Relaxed surfaces of InWO4 (P2/c)

Miller indices refer to the conventional cell with roughly a = 4.8 Å, b = 5.8 Å, c = 5.1 Å, beta = 91.3°. A slab's termination, or an adsorbate's site, needn't be the most stable one. Unless it was free, the lattice is the bulk crystal's, which may come from another functional.

A (100) slab (12 In, 48 O and 12 W atoms), relaxed in r2SCAN with the first 28 atoms held:
72
Lattice="5.1366 0 0 0 11.5066 0 0 0 29.4118" pbc="T T F"
In 3.747 1.808 12.261
In 1.179 3.945 12.261
In 3.747 7.562 12.261
In 1.179 9.698 12.261
O 0.394 2.179 13.436
O 2.962 3.574 13.436
O 0.394 7.932 13.436
O 2.962 9.328 13.436
O 2.654 0.559 13.656
O 0.085 5.194 13.656
O 2.654 6.312 13.656
O 0.085 10.947 13.656
W 1.073 0.992 14.706
W 3.641 4.761 14.706
W 1.073 6.745 14.706
W 3.641 10.515 14.706
O 4.629 0.559 15.756
O 2.061 5.194 15.756
O 4.629 6.312 15.756
O 2.061 10.947 15.756
O 1.752 2.179 15.976
O 4.32 3.574 15.976
O 1.752 7.932 15.976
O 4.32 9.328 15.976
In 3.536 1.808 17.151
In 0.967 3.945 17.151
In 3.536 7.562 17.151
In 0.967 9.698 17.151
In 3.846 1.873 7.136
In 3.846 7.627 7.136
O 0.604 2.089 8.641
O 0.604 7.842 8.641
O 3.216 3.554 8.659
O 3.216 9.307 8.659
O 2.872 0.561 8.908
O 0.259 5.197 8.909
O 2.872 6.314 8.908
O 0.259 10.95 8.909
W 1.25 0.984 9.814
W 3.84 4.718 9.78
W 1.25 6.737 9.813
W 3.841 10.472 9.78
O 2.251 5.13 10.902
O 2.251 10.884 10.902
O 4.835 0.595 10.951
O 4.835 6.348 10.951
O 1.951 2.139 11.099
O 4.529 3.6 11.105
O 1.951 7.892 11.099
O 4.528 9.353 11.105
O 0.186 2.153 18.307
O 2.764 3.614 18.313
O 0.186 7.907 18.307
O 2.764 9.368 18.313
O 2.463 0.623 18.509
O 5.016 5.158 18.46
O 2.463 6.376 18.509
O 5.016 10.912 18.461
W 0.874 1.035 19.632
W 3.464 4.77 19.598
W 0.874 6.788 19.632
W 3.464 10.523 19.598
O 4.455 0.556 20.503
O 1.842 5.192 20.504
O 4.455 6.309 20.503
O 1.842 10.946 20.504
O 1.498 2.199 20.753
O 4.11 3.665 20.771
O 1.498 7.952 20.753
O 4.11 9.418 20.771
In 0.869 3.88 22.276
In 0.869 9.633 22.276

A (100) slab (12 In, 48 O and 12 W atoms), relaxed in r2SCAN with the first 24 atoms held:
72
Lattice="5.1366 0 0 0 11.5066 0 0 0 28.2367" pbc="T T F"
In 3.747 1.808 12.261
In 1.179 3.945 12.261
In 3.747 7.562 12.261
In 1.179 9.698 12.261
O 0.394 2.179 13.436
O 2.962 3.574 13.436
O 0.394 7.932 13.436
O 2.962 9.328 13.436
O 2.654 0.559 13.656
O 0.085 5.194 13.656
O 2.654 6.312 13.656
O 0.085 10.947 13.656
W 1.073 0.992 14.706
W 3.641 4.761 14.706
W 1.073 6.745 14.706
W 3.641 10.515 14.706
O 4.629 0.559 15.756
O 2.061 5.194 15.756
O 4.629 6.312 15.756
O 2.061 10.947 15.756
O 1.752 2.179 15.976
O 4.32 3.574 15.976
O 1.752 7.932 15.976
O 4.32 9.328 15.976
In 3.923 1.68 7.162
In 1.355 4.072 7.162
In 3.923 7.435 7.162
In 1.355 9.826 7.162
O 0.72 2.159 8.54
O 3.288 3.594 8.54
O 0.72 7.912 8.54
O 3.289 9.347 8.54
O 2.89 0.538 8.854
O 0.321 5.216 8.854
O 2.89 6.291 8.854
O 0.322 10.969 8.854
W 1.246 1.009 9.8
W 3.815 4.744 9.8
W 1.246 6.762 9.8
W 3.814 10.498 9.8
O 4.809 0.602 10.879
O 2.241 5.151 10.879
O 4.81 6.355 10.879
O 2.241 10.905 10.879
O 1.973 2.157 11.108
O 4.541 3.597 11.107
O 1.973 7.909 11.107
O 4.542 9.35 11.108
In 3.539 1.778 17.372
In 0.971 3.976 17.372
In 3.539 7.531 17.372
In 0.971 9.729 17.372
O 0.202 2.184 18.31
O 2.77 3.57 18.31
O 0.202 7.937 18.31
O 2.77 9.323 18.31
O 2.309 0.528 18.4
O 4.878 5.225 18.4
O 2.309 6.281 18.4
O 4.878 10.979 18.4
W 0.855 0.993 19.709
W 3.423 4.76 19.709
W 0.855 6.747 19.709
W 3.423 10.513 19.709
O 4.357 0.564 20.485
O 1.789 5.189 20.485
O 4.357 6.317 20.485
O 1.789 10.943 20.485
O 1.537 2.165 20.712
O 4.105 3.588 20.712
O 1.537 7.918 20.712
O 4.105 9.341 20.712
